Relaxed structures: P3121 BaZnO2(10-10) on I41/a NbO2(100)

2 cells of BaZnO2(10-10) on 1 of NbO2(100), with [1-210] along [001]; the film is strained by +2.1% and +2.1% in the plane and −2.1% along its normal. The learned potential PET-MAD placed the film on the substrate, for up to three pairs of terminations. DFT then relaxed up to 6 Å on each side of the interface, with the rest of the substrate held and the rest of the film rigid, and the same atoms of each slab alone.

The interface (24 Ba, 64 Nb, 176 O and 24 Zn atoms), relaxed in r2SCAN+rVV10:
288
Lattice="5.9858 0 0 0 13.6852 0 0 0 60.48" pbc="T T F"
O 2.233 5.157 7
O 5.246 5.159 6.965
O 2.253 11.996 7.001
O 5.226 12.002 6.964
O 0.7 0.311 8.024
O 3.791 7.154 8.025
O 3.783 0.438 8.122
O 0.696 3.177 8.055
Nb 3.761 5 8.124
O 0.705 7.281 8.122
O 3.791 10.02 8.056
Nb 0.722 11.843 8.123
O 3.759 3.042 8.154
Nb 0.733 5.329 8.183
O 0.723 9.885 8.156
Nb 3.751 12.172 8.185
Nb 2.052 1.737 8.462
Nb 2.44 8.581 8.458
Nb 5.388 1.738 8.634
Nb 5.089 8.579 8.64
O 5.229 5.137 9.584
O 2.248 5.172 9.599
O 2.238 12.019 9.599
O 5.244 11.978 9.584
O 2.506 1.6 10.257
O 1.983 8.455 10.254
O 5.174 1.679 10.444
O 5.3 8.516 10.449
O 0.76 3.716 11.631
Nb 2.452 5.073 11.645
O 3.723 10.561 11.629
Nb 2.036 11.924 11.645
Nb 0.946 1.758 11.673
O 3.784 3.545 11.674
O 0.725 6.392 11.682
O 3.836 6.625 11.684
Nb 3.54 8.605 11.67
O 0.708 10.391 11.675
O 3.765 13.233 11.683
O 0.636 13.468 11.684
Nb 3.626 1.474 11.859
Nb 5.11 5.058 11.857
Nb 0.864 8.317 11.857
Nb 5.362 11.897 11.857
O 5.222 1.717 13.085
O 5.253 8.56 13.085
O 2.31 1.705 13.273
O 2.179 8.548 13.273
O 2.179 5.137 13.611
O 2.31 11.98 13.611
O 5.253 5.126 13.799
O 5.222 11.968 13.799
Nb 5.391 1.716 15.004
Nb 5.084 8.559 15.004
O 0.683 0.169 15.147
O 3.807 7.011 15.147
O 3.756 0.357 15.159
O 3.749 3.09 15.157
O 0.698 3.247 15.152
Nb 3.562 5.001 15.154
Nb 0.902 5.28 15.159
O 0.733 7.2 15.159
O 0.74 9.933 15.157
O 3.792 10.089 15.152
Nb 0.927 11.843 15.154
Nb 3.587 12.123 15.159
Nb 2.066 1.711 15.284
Nb 2.424 8.554 15.284
O 5.246 5.128 16.532
O 5.229 11.971 16.532
O 2.194 5.133 16.689
O 2.295 11.976 16.689
O 5.187 1.71 17.038
O 5.288 8.552 17.038
O 2.253 1.714 17.195
O 2.236 8.557 17.195
Nb 5.059 5.131 18.443
Nb 5.416 11.974 18.443
Nb 3.895 1.562 18.569
Nb 0.569 1.842 18.573
O 3.69 3.596 18.575
O 0.756 3.753 18.57
O 0.763 6.486 18.568
O 3.676 6.674 18.58
Nb 0.595 8.405 18.569
Nb 3.92 8.685 18.573
O 0.799 10.439 18.575
O 3.733 10.595 18.57
O 3.726 13.328 18.568
O 0.814 13.516 18.58
Nb 2.398 5.126 18.723
Nb 2.091 11.969 18.723
O 2.26 1.717 19.928
O 2.229 8.56 19.928
O 5.172 1.705 20.116
O 5.303 8.548 20.116
O 5.303 5.137 20.454
O 5.172 11.98 20.454
O 2.229 5.126 20.642
O 2.26 11.968 20.642
Nb 2.091 1.716 21.847
Nb 2.398 8.559 21.847
O 0.814 0.169 21.99
O 3.726 0.357 22.002
O 3.733 3.09 21.999
O 0.799 3.247 21.994
Nb 3.92 5.001 21.996
Nb 0.595 5.28 22.001
O 3.676 7.011 21.99
O 0.763 7.2 22.002
O 0.756 9.933 21.999
O 3.69 10.089 21.994
Nb 0.569 11.843 21.996
Nb 3.895 12.123 22.001
Nb 5.416 1.711 22.127
Nb 5.059 8.554 22.127
O 2.236 5.128 23.375
O 2.253 11.971 23.375
O 5.288 5.133 23.532
O 5.187 11.976 23.532
O 2.295 1.71 23.881
O 2.194 8.552 23.881
O 5.229 1.714 24.038
O 5.246 8.557 24.038
Nb 2.424 5.131 25.285
Nb 2.066 11.974 25.285
Nb 3.587 1.562 25.411
Nb 0.927 1.842 25.416
O 3.792 3.596 25.418
O 0.74 3.753 25.413
O 0.733 6.486 25.41
O 3.807 6.674 25.422
Nb 0.902 8.405 25.411
Nb 3.562 8.685 25.416
O 0.698 10.439 25.418
O 3.749 10.595 25.413
O 3.756 13.328 25.41
O 0.683 13.516 25.422
Nb 5.084 5.126 25.565
Nb 5.391 11.969 25.565
O 5.222 1.717 26.771
O 5.253 8.56 26.771
O 2.31 1.705 26.959
O 2.179 8.548 26.959
O 2.179 5.137 27.296
O 2.31 11.98 27.296
O 5.253 5.126 27.484
O 5.222 11.968 27.484
Nb 5.37 1.72 28.672
O 0.698 3.232 28.834
Nb 3.57 5.023 28.82
Nb 0.887 5.29 28.828
O 3.82 6.967 28.846
Nb 5.084 8.567 28.777
O 0.755 9.949 28.824
O 3.809 10.144 28.818
Nb 0.918 11.841 28.835
O 0.658 0.185 28.881
Nb 2.064 1.715 28.896
O 3.748 3.058 28.903
O 0.749 7.189 28.876
Nb 2.463 8.568 28.921
Nb 3.579 12.095 28.858
O 3.772 0.386 28.978
O 5.23 5.055 30.207
O 5.244 11.911 30.254
O 2.166 5.051 30.355
O 2.26 12.012 30.394
O 5.501 8.618 30.838
O 2.137 1.749 30.933
O 5.404 1.802 30.89
O 2.099 8.645 30.886
Nb 3.843 1.61 31.945
Nb 3.838 8.714 31.868
Nb 5.056 5.12 32.122
O 3.764 6.706 32.061
O 0.694 6.445 32.19
Nb 5.359 11.978 32.164
O 3.752 13.361 32.21
O 0.668 13.506 32.212
O 3.681 3.592 32.315
Nb 2.435 5.175 32.31
O 3.64 10.595 32.306
Nb 0.853 8.299 32.397
Nb 2.064 12.028 32.423
Nb 0.811 1.745 32.533
O 0.74 3.778 32.524
O 0.78 10.444 32.524
O 5.14 1.66 33.526
O 2.409 8.342 33.538
O 5.224 8.58 33.534
O 2.379 1.563 33.563
O 5.054 5.329 34.226
O 5.12 11.969 34.235
O 2.296 5.438 34.274
O 2.28 12.345 34.31
Zn 0.092 10.264 34.383
Zn 0.657 4.29 34.469
Zn 3.782 6.834 34.644
Zn 3.861 13.511 34.663
Ba 3.495 3.186 35.288
Ba 3.213 10.065 35.355
O 0.926 3.272 36.002
O 0.832 9.953 36.036
O 4.377 0.716 36.282
O 4.212 7.604 36.344
Ba 0.205 12.419 36.904
Zn 5.785 2.074 36.987
Ba 0.026 5.599 37.114
Zn 5.598 8.898 37.064
O 4.421 10.418 37.645
O 4.47 3.5 37.703
O 0.585 1.161 38.466
O 0.502 8.004 38.499
Ba 3.239 0.945 38.718
Ba 3.154 7.793 38.777
Zn 3.415 4.352 39.068
Zn 3.428 11.228 39.064
O 1.7 12.076 39.129
O 1.712 5.251 39.153
O 4.682 5.785 39.852
Zn 0.427 6.646 39.924
O 4.682 12.627 39.852
Zn 0.427 13.489 39.924
Ba 0.207 3.23 40.251
Ba 0.207 10.073 40.251
O 3.557 2.949 40.501
O 3.557 9.792 40.501
O 1.372 0.667 41.363
O 1.372 7.51 41.363
Zn 2.683 2.086 41.981
Ba 3.069 5.508 41.982
Zn 2.683 8.929 41.981
Ba 3.069 12.35 41.982
O 1.367 3.498 42.599
O 1.367 10.341 42.599
O 3.557 1.221 43.459
O 3.557 8.063 43.459
Ba 0.206 0.939 43.712
Ba 0.206 7.782 43.712
Zn 0.424 4.365 44.038
Zn 0.424 11.207 44.038
O 4.681 5.227 44.108
O 4.681 12.07 44.108
O 1.689 5.785 44.824
O 1.689 12.627 44.824
Zn 3.42 6.646 44.896
Zn 3.42 13.489 44.896
Ba 3.2 3.23 45.223
Ba 3.2 10.073 45.223
O 0.564 2.949 45.473
O 0.564 9.792 45.473
O 4.365 0.667 46.335
O 4.365 7.51 46.335
Zn 5.675 2.086 46.953
Ba 0.076 5.508 46.954
Zn 5.675 8.929 46.953
Ba 0.076 12.35 46.954
O 4.36 3.498 47.571
O 4.36 10.341 47.571
O 0.564 1.208 48.417
O 0.564 8.051 48.417
Ba 3.203 0.934 48.697
Ba 3.203 7.777 48.697
Zn 3.428 4.358 49.017
Zn 3.428 11.201 49.017
O 1.711 5.259 49.124
O 1.711 12.101 49.124
O 4.679 5.766 49.784
O 4.679 12.609 49.784
Zn 0.393 6.658 49.865
Zn 0.393 13.5 49.865
Ba 0.239 3.242 50.17
Ba 0.239 10.085 50.17
O 3.553 2.954 50.426
O 3.553 9.797 50.426
O 1.279 0.622 51.358
O 1.279 7.464 51.358
Ba 2.969 5.533 51.899
Ba 2.969 12.376 51.899
Zn 2.744 2.106 51.977
Zn 2.744 8.948 51.977
O 1.353 3.386 52.544
O 1.353 10.229 52.544
O 3.839 0.92 52.969
O 3.839 7.763 52.969
Ba 0.147 1.392 53.485
Ba 0.147 8.235 53.485

The strained slab of P3121 BaZnO2(10-10) alone (24 Ba, 48 O and 24 Zn atoms), relaxed in r2SCAN+rVV10:
96
Lattice="5.9858 0 0 0 13.6852 0 0 0 33.6" pbc="T T F"
O 4.646 4.918 7.221
O 4.649 11.761 7.234
Zn 0.427 4.463 7.343
Zn 0.427 11.293 7.349
O 1.849 5.507 8.024
Zn 3.564 6.24 8.017
O 1.848 12.343 8.03
Zn 3.559 13.082 8.023
Ba 3.235 2.983 8.147
Ba 3.238 9.822 8.147
O 0.709 9.731 8.449
O 0.707 2.908 8.46
O 4.263 0.672 9.218
O 4.266 7.51 9.219
Zn 5.714 2.021 9.81
Zn 5.717 8.86 9.809
Ba 0.128 5.535 10.015
Ba 0.124 12.384 10.015
O 4.373 3.442 10.505
O 4.377 10.283 10.506
O 0.525 1.161 11.353
O 0.527 8.003 11.354
Ba 3.22 0.932 11.638
Ba 3.222 7.774 11.638
Zn 3.447 4.329 11.94
Zn 3.447 11.171 11.939
O 1.729 5.201 12.101
O 1.73 12.045 12.099
O 4.7 5.758 12.748
O 4.7 12.601 12.748
Zn 0.445 6.62 12.82
Zn 0.445 13.462 12.82
Ba 0.224 3.204 13.147
Ba 0.224 10.047 13.147
O 3.575 2.923 13.397
O 3.575 9.766 13.397
O 1.39 0.641 14.259
O 1.39 7.484 14.259
Zn 2.7 2.06 14.876
Ba 3.087 5.482 14.878
Zn 2.7 8.902 14.876
Ba 3.087 12.324 14.878
O 1.385 3.472 15.495
O 1.385 10.315 15.495
O 3.575 1.195 16.354
O 3.575 8.037 16.354
Ba 0.224 0.913 16.608
Ba 0.224 7.756 16.608
Zn 0.442 4.339 16.934
Zn 0.442 11.181 16.934
O 4.698 5.201 17.003
O 4.698 12.044 17.003
O 1.707 5.758 17.72
O 1.707 12.601 17.72
Zn 3.437 6.62 17.792
Zn 3.437 13.462 17.792
Ba 3.217 3.204 18.118
Ba 3.217 10.047 18.118
O 0.582 2.923 18.369
O 0.582 9.766 18.369
O 4.383 0.641 19.231
O 4.383 7.484 19.231
Zn 5.693 2.06 19.848
Ba 0.094 5.482 19.85
Zn 5.693 8.902 19.848
Ba 0.094 12.324 19.85
O 4.378 3.472 20.467
O 4.378 10.315 20.467
O 0.582 1.182 21.313
O 0.582 8.025 21.313
Ba 3.221 0.908 21.593
Ba 3.221 7.751 21.593
Zn 3.446 4.332 21.913
Zn 3.446 11.175 21.913
O 1.728 5.232 22.02
O 1.728 12.075 22.02
O 4.697 5.74 22.679
O 4.697 12.583 22.679
Zn 0.41 6.631 22.761
Zn 0.41 13.474 22.761
Ba 0.257 3.216 23.065
Ba 0.257 10.058 23.065
O 3.571 2.928 23.322
O 3.571 9.771 23.322
O 1.297 0.596 24.254
O 1.297 7.438 24.254
Ba 2.987 5.507 24.794
Ba 2.987 12.349 24.794
Zn 2.761 2.08 24.872
Zn 2.761 8.922 24.872
O 1.37 3.36 25.44
O 1.37 10.202 25.44
O 3.856 0.894 25.865
O 3.856 7.736 25.865
Ba 0.164 1.366 26.38
Ba 0.164 8.209 26.38

The interface (24 Ba, 64 Nb, 176 O and 24 Zn atoms), relaxed in r2SCAN+rVV10:
288
Lattice="5.9858 0 0 0 13.6852 0 0 0 60.48" pbc="T T F"
O 2.247 1.688 6.976
O 5.225 1.68 6.951
O 2.239 8.528 6.977
O 5.245 8.522 6.951
O 3.689 6.521 8.021
O 0.797 13.363 8.016
Nb 0.73 1.835 8.108
O 3.688 3.659 8.066
O 0.794 6.401 8.116
Nb 3.754 8.677 8.111
O 0.803 10.501 8.065
O 3.689 13.244 8.119
Nb 3.747 1.511 8.163
O 0.775 3.794 8.161
Nb 0.737 8.352 8.161
O 3.709 10.637 8.157
Nb 5.046 5.095 8.471
Nb 5.429 11.939 8.462
Nb 2.394 5.099 8.64
Nb 2.096 11.942 8.643
O 2.241 1.684 9.579
O 5.243 1.673 9.565
O 2.243 8.525 9.579
O 5.228 8.515 9.565
O 5.508 5.253 10.256
O 4.971 12.094 10.251
O 2.179 5.16 10.455
O 2.309 12 10.457
O 0.789 0.217 11.642
Nb 2.046 1.789 11.616
O 3.749 3.117 11.602
O 3.696 7.058 11.644
Nb 2.44 8.63 11.614
O 0.732 9.96 11.601
O 3.704 0.452 11.672
O 0.727 3.298 11.668
Nb 3.945 5.079 11.666
O 0.78 7.298 11.676
O 3.75 10.142 11.667
Nb 0.543 11.921 11.667
Nb 5.366 1.757 11.837
Nb 5.105 8.603 11.838
Nb 0.636 5.369 11.867
Nb 3.858 12.209 11.862
O 2.236 5.128 13.101
O 2.253 11.971 13.101
O 5.288 5.133 13.258
O 5.187 11.976 13.258
O 2.295 1.71 13.607
O 2.194 8.552 13.607
O 5.229 1.714 13.764
O 5.246 8.557 13.764
Nb 2.424 5.131 15.012
Nb 2.066 11.974 15.012
Nb 3.587 1.562 15.137
Nb 0.927 1.842 15.142
O 3.792 3.596 15.144
O 0.74 3.753 15.139
O 0.733 6.486 15.137
O 3.807 6.674 15.148
Nb 0.902 8.405 15.137
Nb 3.562 8.685 15.142
O 0.698 10.439 15.144
O 3.749 10.595 15.139
O 3.756 13.328 15.137
O 0.683 13.516 15.148
Nb 5.084 5.126 15.291
Nb 5.391 11.969 15.291
O 5.222 1.717 16.497
O 5.253 8.56 16.497
O 2.31 1.705 16.685
O 2.179 8.548 16.685
O 2.179 5.137 17.023
O 2.31 11.98 17.023
O 5.253 5.126 17.211
O 5.222 11.968 17.211
Nb 5.391 1.716 18.416
Nb 5.084 8.559 18.416
O 0.683 0.169 18.559
O 3.756 0.357 18.571
O 3.749 3.09 18.568
O 0.698 3.247 18.563
Nb 3.562 5.001 18.565
Nb 0.902 5.28 18.57
O 3.807 7.011 18.559
O 0.733 7.2 18.571
O 0.74 9.933 18.568
O 3.792 10.089 18.563
Nb 0.927 11.843 18.565
Nb 3.587 12.123 18.57
Nb 2.066 1.711 18.696
Nb 2.424 8.554 18.696
O 5.246 5.128 19.944
O 5.229 11.971 19.944
O 2.194 5.133 20.1
O 2.295 11.976 20.1
O 5.187 1.71 20.45
O 5.288 8.552 20.45
O 2.253 1.714 20.606
O 2.236 8.557 20.606
Nb 5.059 5.131 21.854
Nb 5.416 11.974 21.854
Nb 3.895 1.562 21.98
Nb 0.569 1.842 21.985
O 3.69 3.596 21.987
O 0.756 3.753 21.982
O 0.763 6.486 21.979
O 3.676 6.674 21.991
Nb 0.595 8.405 21.98
Nb 3.92 8.685 21.985
O 0.799 10.439 21.987
O 3.733 10.595 21.982
O 3.726 13.328 21.979
O 0.814 13.516 21.991
Nb 2.398 5.126 22.134
Nb 2.091 11.969 22.134
O 2.26 1.717 23.339
O 2.229 8.56 23.339
O 5.172 1.705 23.527
O 5.303 8.548 23.527
O 5.303 5.137 23.865
O 5.172 11.98 23.865
O 2.229 5.126 24.053
O 2.26 11.968 24.053
Nb 2.091 1.716 25.259
Nb 2.398 8.559 25.259
O 0.814 0.169 25.402
O 3.726 0.357 25.413
O 3.733 3.09 25.411
O 0.799 3.247 25.406
Nb 3.92 5.001 25.408
Nb 0.595 5.28 25.413
O 3.676 7.011 25.402
O 0.763 7.2 25.413
O 0.756 9.933 25.411
O 3.69 10.089 25.406
Nb 0.569 11.843 25.408
Nb 3.895 12.123 25.413
Nb 5.416 1.711 25.538
Nb 5.059 8.554 25.538
O 2.236 5.128 26.786
O 2.253 11.971 26.786
O 5.288 5.133 26.943
O 5.187 11.976 26.943
O 2.295 1.71 27.292
O 2.194 8.552 27.292
O 5.229 1.714 27.449
O 5.246 8.557 27.449
Nb 2.369 5.138 28.69
Nb 3.6 1.536 28.804
Nb 0.923 1.817 28.817
O 3.778 6.673 28.803
Nb 0.891 8.433 28.813
Nb 3.566 8.685 28.813
Nb 2.07 11.979 28.785
O 3.763 13.336 28.762
O 0.68 13.559 28.797
O 3.74 3.605 28.914
O 0.727 3.776 28.946
Nb 5.042 5.124 28.9
O 0.715 6.452 28.917
O 0.693 10.373 28.868
O 3.754 10.594 28.893
Nb 5.427 11.974 28.939
O 5.216 1.692 30.197
O 5.219 8.516 30.23
O 2.326 1.573 30.35
O 2.203 8.403 30.351
O 2.437 12.158 30.844
O 2.432 5.288 30.895
O 5.012 12.154 30.9
O 5.097 5.3 30.956
Nb 0.743 11.965 31.795
Nb 0.832 5.364 31.923
O 0.712 3.343 31.994
Nb 5.357 1.818 32.118
Nb 5.082 8.664 32.145
O 0.764 10.042 32.103
O 3.704 10.166 32.103
O 3.666 3.126 32.203
O 0.683 0.244 32.313
Nb 2.004 1.817 32.263
O 0.701 7.267 32.336
Nb 2.385 8.661 32.274
O 3.725 0.435 32.546
Nb 3.789 5.003 32.529
Nb 3.709 12.096 32.514
O 3.753 7.111 32.603
O 2.121 5.105 33.504
O 2.107 11.938 33.505
O 5.311 11.87 33.517
O 5.4 5.018 33.564
O 5.329 2.113 34.186
O 5.302 8.951 34.184
O 2.071 1.981 34.273
O 2.151 8.809 34.283
Zn 3.733 1.013 34.479
Zn 3.758 7.747 34.539
Zn 0.767 10.304 34.611
Zn 0.705 3.475 34.706
Ba 0.5 13.534 35.22
Ba 0.546 6.753 35.251
O 3.923 13.652 36.01
O 3.992 6.766 36.081
O 1.316 4.308 36.329
O 1.311 11.125 36.295
Zn 2.763 5.64 37.023
Zn 2.756 12.488 36.988
Ba 3.027 2.294 37.138
Ba 3.058 9.169 37.123
O 1.451 0.23 37.692
O 1.483 7.095 37.701
O 3.546 4.731 38.503
O 3.54 11.577 38.48
Ba 0.212 4.557 38.746
Ba 0.223 11.397 38.733
Zn 0.438 1.095 39.083
Zn 0.445 7.944 39.082
O 4.714 1.973 39.181
O 4.721 8.822 39.183
O 1.71 2.523 39.873
Zn 3.441 3.384 39.945
O 1.71 9.366 39.873
Zn 3.441 10.227 39.945
Ba 3.22 6.811 40.272
Ba 3.22 13.654 40.272
O 0.585 6.53 40.522
O 0.585 13.373 40.522
O 4.386 4.248 41.384
O 4.386 11.091 41.384
Ba 0.097 2.246 42.003
Zn 5.696 5.667 42.001
Ba 0.097 9.089 42.003
Zn 5.696 12.51 42.001
O 4.381 0.236 42.62
O 4.381 7.079 42.62
O 0.585 4.802 43.479
O 0.585 11.644 43.479
Ba 3.22 4.52 43.733
Ba 3.22 11.363 43.733
Zn 3.438 1.103 44.059
O 1.709 1.966 44.128
Zn 3.438 7.946 44.059
O 1.709 8.808 44.128
O 4.703 2.523 44.845
O 4.703 9.366 44.845
Zn 0.448 3.384 44.917
Zn 0.448 10.227 44.917
Ba 0.228 6.811 45.243
Ba 0.228 13.654 45.243
O 3.578 6.53 45.494
O 3.578 13.373 45.494
O 1.393 4.248 46.356
O 1.393 11.091 46.356
Ba 3.09 2.246 46.975
Zn 2.703 5.667 46.973
Ba 3.09 9.089 46.975
Zn 2.703 12.51 46.973
O 1.388 0.236 47.592
O 1.388 7.079 47.592
O 3.578 4.789 48.438
O 3.578 11.632 48.438
Ba 0.231 4.515 48.718
Ba 0.231 11.358 48.718
Zn 0.456 1.097 49.038
Zn 0.456 7.939 49.038
O 4.724 1.997 49.145
O 4.724 8.84 49.145
O 1.707 2.505 49.804
O 1.707 9.347 49.804
Zn 3.407 3.396 49.886
Zn 3.407 10.239 49.886
Ba 3.253 6.823 50.191
Ba 3.253 13.665 50.191
O 0.581 6.535 50.447
O 0.581 13.378 50.447
O 4.293 4.203 51.379
O 4.293 11.045 51.379
Ba 5.983 2.271 51.919
Ba 5.983 9.114 51.919
Zn 5.758 5.687 51.997
Zn 5.758 12.53 51.997
O 4.366 0.124 52.565
O 4.366 6.967 52.565
O 0.867 4.501 52.99
O 0.867 11.344 52.99
Ba 3.16 4.973 53.505
Ba 3.16 11.816 53.505

The interface (24 Ba, 64 Nb, 176 O and 24 Zn atoms), relaxed in r2SCAN+rVV10:
288
Lattice="5.9858 0 0 0 13.6852 0 0 0 60.48" pbc="T T F"
O 5.246 5.159 7.12
O 5.226 12.002 7.119
O 2.233 5.157 7.155
O 2.253 11.996 7.156
O 0.7 0.311 8.179
O 0.696 3.177 8.21
O 3.791 7.154 8.18
O 3.791 10.02 8.211
O 3.783 0.438 8.277
O 3.759 3.042 8.309
Nb 3.761 5 8.279
Nb 0.733 5.329 8.338
O 0.705 7.281 8.278
O 0.723 9.885 8.311
Nb 0.722 11.843 8.278
Nb 3.751 12.172 8.34
Nb 2.052 1.737 8.617
Nb 2.44 8.581 8.613
Nb 5.388 1.738 8.79
Nb 5.089 8.579 8.795
O 5.229 5.137 9.739
O 5.244 11.978 9.739
O 2.248 5.172 9.754
O 2.238 12.019 9.754
O 2.506 1.6 10.412
O 1.983 8.455 10.409
O 5.174 1.679 10.599
O 5.3 8.516 10.604
Nb 0.946 1.758 11.828
O 3.784 3.545 11.829
O 0.76 3.716 11.786
Nb 2.452 5.073 11.8
O 0.725 6.392 11.837
O 3.836 6.625 11.839
Nb 3.54 8.605 11.826
O 0.708 10.391 11.83
O 3.723 10.561 11.784
Nb 2.036 11.924 11.8
O 3.765 13.233 11.838
O 0.636 13.468 11.839
Nb 3.626 1.474 12.014
Nb 5.11 5.058 12.012
Nb 0.864 8.317 12.012
Nb 5.362 11.897 12.012
O 5.222 1.717 13.24
O 5.253 8.56 13.24
O 2.31 1.705 13.428
O 2.179 8.548 13.428
O 2.179 5.137 13.766
O 2.31 11.98 13.766
O 5.253 5.126 13.954
O 5.222 11.968 13.954
Nb 5.391 1.716 15.16
Nb 5.084 8.559 15.16
O 0.683 0.169 15.303
O 3.756 0.357 15.314
O 3.749 3.09 15.312
O 0.698 3.247 15.307
Nb 3.562 5.001 15.309
Nb 0.902 5.28 15.314
O 3.807 7.011 15.303
O 0.733 7.2 15.314
O 0.74 9.933 15.312
O 3.792 10.089 15.307
Nb 0.927 11.843 15.309
Nb 3.587 12.123 15.314
Nb 2.066 1.711 15.439
Nb 2.424 8.554 15.439
O 5.246 5.128 16.687
O 5.229 11.971 16.687
O 2.194 5.133 16.844
O 2.295 11.976 16.844
O 5.187 1.71 17.193
O 5.288 8.552 17.193
O 2.253 1.714 17.35
O 2.236 8.557 17.35
Nb 5.059 5.131 18.598
Nb 5.416 11.974 18.598
Nb 3.895 1.562 18.724
Nb 0.569 1.842 18.729
O 3.69 3.596 18.73
O 0.756 3.753 18.726
O 0.763 6.486 18.723
O 3.676 6.674 18.735
Nb 0.595 8.405 18.724
Nb 3.92 8.685 18.729
O 0.799 10.439 18.73
O 3.733 10.595 18.726
O 3.726 13.328 18.723
O 0.814 13.516 18.735
Nb 2.398 5.126 18.878
Nb 2.091 11.969 18.878
O 2.26 1.717 20.083
O 2.229 8.56 20.083
O 5.172 1.705 20.271
O 5.303 8.548 20.271
O 5.303 5.137 20.609
O 5.172 11.98 20.609
O 2.229 5.126 20.797
O 2.26 11.968 20.797
Nb 2.091 1.716 22.002
Nb 2.398 8.559 22.002
O 0.814 0.169 22.145
O 0.799 3.247 22.15
O 3.676 7.011 22.145
O 3.69 10.089 22.15
O 3.726 0.357 22.157
O 3.733 3.09 22.154
Nb 3.92 5.001 22.151
Nb 0.595 5.28 22.156
O 0.763 7.2 22.157
O 0.756 9.933 22.154
Nb 0.569 11.843 22.151
Nb 3.895 12.123 22.156
Nb 5.416 1.711 22.282
Nb 5.059 8.554 22.282
O 2.236 5.128 23.53
O 2.253 11.971 23.53
O 5.288 5.133 23.687
O 5.187 11.976 23.687
O 2.295 1.71 24.036
O 2.194 8.552 24.036
O 5.229 1.714 24.193
O 5.246 8.557 24.193
Nb 2.424 5.131 25.441
Nb 2.066 11.974 25.441
Nb 3.587 1.562 25.566
Nb 0.927 1.842 25.571
O 3.792 3.596 25.573
O 0.74 3.753 25.568
O 0.733 6.486 25.566
O 3.807 6.674 25.577
Nb 0.902 8.405 25.566
Nb 3.562 8.685 25.571
O 0.698 10.439 25.573
O 3.749 10.595 25.568
O 3.756 13.328 25.566
O 0.683 13.516 25.577
Nb 5.084 5.126 25.72
Nb 5.391 11.969 25.72
O 5.222 1.717 26.926
O 5.253 8.56 26.926
O 2.31 1.705 27.114
O 2.179 8.548 27.114
O 2.179 5.137 27.451
O 2.31 11.98 27.451
O 5.253 5.126 27.64
O 5.222 11.968 27.64
Nb 5.4 1.714 28.841
Nb 5.076 8.557 28.837
O 0.695 0.166 28.985
O 3.748 0.345 28.99
O 3.748 3.098 28.971
O 0.69 3.257 28.995
Nb 3.571 5 29.025
Nb 0.888 5.277 29.024
O 3.8 7.003 28.981
O 0.74 7.186 28.986
O 0.747 9.939 28.962
O 3.799 10.101 29
Nb 0.915 11.84 29.014
Nb 3.591 12.12 29.024
Nb 2.056 1.717 29.083
Nb 2.435 8.557 29.076
O 5.219 5.154 30.483
O 5.26 11.992 30.48
O 2.188 5.09 30.562
O 2.275 11.944 30.555
O 5.11 1.7 30.83
O 5.372 8.557 30.818
O 2.281 1.727 31.016
O 2.206 8.565 30.999
Nb 0.593 1.864 32.298
Nb 3.895 8.612 32.263
Nb 3.87 1.5 32.357
O 0.724 3.766 32.447
O 3.665 6.661 32.432
Nb 0.622 8.444 32.361
O 0.726 10.454 32.428
O 3.78 3.603 32.537
Nb 5.114 5.168 32.464
O 0.794 6.503 32.508
O 3.737 10.573 32.538
Nb 5.353 11.981 32.452
O 3.689 13.284 32.478
O 0.779 13.517 32.492
Nb 2.413 5.119 32.561
Nb 2.053 11.956 32.569
O 2.247 1.742 33.643
O 2.253 8.579 33.66
O 5.214 8.495 33.846
O 5.224 1.661 33.861
O 2.148 5.01 34.46
O 5.245 5.181 34.511
O 2.144 11.88 34.489
O 5.299 12.017 34.518
Ba 3.685 3.116 35.206
Ba 3.705 9.993 35.179
Ba 0.965 0.555 35.396
Ba 0.989 7.407 35.45
Zn 0.701 4.347 35.579
Zn 0.716 11.186 35.633
O 5.974 2.855 36.561
O 5.978 9.679 36.575
O 1.434 5.352 37.237
O 1.411 12.196 37.261
Ba 4.408 5.732 37.529
Ba 4.413 12.579 37.542
O 3.023 1.272 37.719
O 3.01 8.112 37.723
Zn 4.762 2.151 37.918
Zn 4.748 8.987 37.915
Zn 1.631 6.77 38.61
Zn 1.637 13.625 38.608
O 5.874 7.581 38.749
O 5.882 0.754 38.758
Ba 1.457 3.319 38.884
Ba 1.45 10.156 38.896
O 4.637 3.696 39.155
O 4.634 10.532 39.157
O 2.535 5.927 40.11
O 2.535 12.77 40.11
Ba 4.232 1.086 40.729
Zn 3.845 4.508 40.727
Ba 4.232 7.929 40.729
Zn 3.845 11.351 40.727
O 2.53 3.096 41.346
O 2.53 9.939 41.346
O 4.72 5.373 42.205
O 4.72 12.216 42.205
Ba 1.369 5.655 42.459
Ba 1.369 12.498 42.459
Zn 1.587 2.229 42.785
Zn 1.587 9.072 42.785
O 5.844 1.367 42.854
O 5.844 8.21 42.854
O 2.852 0.809 43.571
Zn 4.583 6.791 43.643
O 2.852 7.652 43.571
Zn 4.583 13.633 43.643
Ba 4.362 3.364 43.97
Ba 4.362 10.207 43.97
O 1.727 3.645 44.22
O 1.727 10.487 44.22
O 5.528 5.927 45.082
O 5.528 12.77 45.082
Ba 1.239 1.086 45.701
Zn 0.852 4.508 45.699
Ba 1.239 7.929 45.701
Zn 0.852 11.351 45.699
O 5.523 3.096 46.318
O 5.523 9.939 46.318
O 1.727 5.373 47.177
O 1.727 12.216 47.177
Ba 4.362 5.655 47.431
Ba 4.362 12.498 47.431
O 2.851 1.367 47.826
Zn 4.58 2.229 47.757
O 2.851 8.21 47.826
Zn 4.58 9.072 47.757
O 5.845 0.809 48.543
O 5.845 7.652 48.543
Zn 1.591 6.784 48.64
Zn 1.591 13.626 48.64
Ba 1.365 3.391 48.968
Ba 1.365 10.234 48.968
O 4.646 3.614 49.225
O 4.646 10.456 49.225
O 2.512 5.889 50.073
O 2.512 12.731 50.073
Ba 4.246 1.151 50.579
Ba 4.246 7.993 50.579
Zn 3.862 4.483 50.776
Zn 3.862 11.326 50.776
O 2.417 3.135 51.386
O 2.417 9.978 51.386
O 4.836 5.375 52.12
O 4.836 12.218 52.12
Ba 1.38 5.443 52.443
Ba 1.38 12.286 52.443
O 5.985 1.141 52.556
Zn 1.718 1.859 52.578
O 5.985 7.984 52.556
Zn 1.718 8.702 52.578
Zn 4.561 0.103 53.235
Zn 4.561 6.946 53.235
O 2.79 0.532 53.371
O 2.79 7.375 53.371
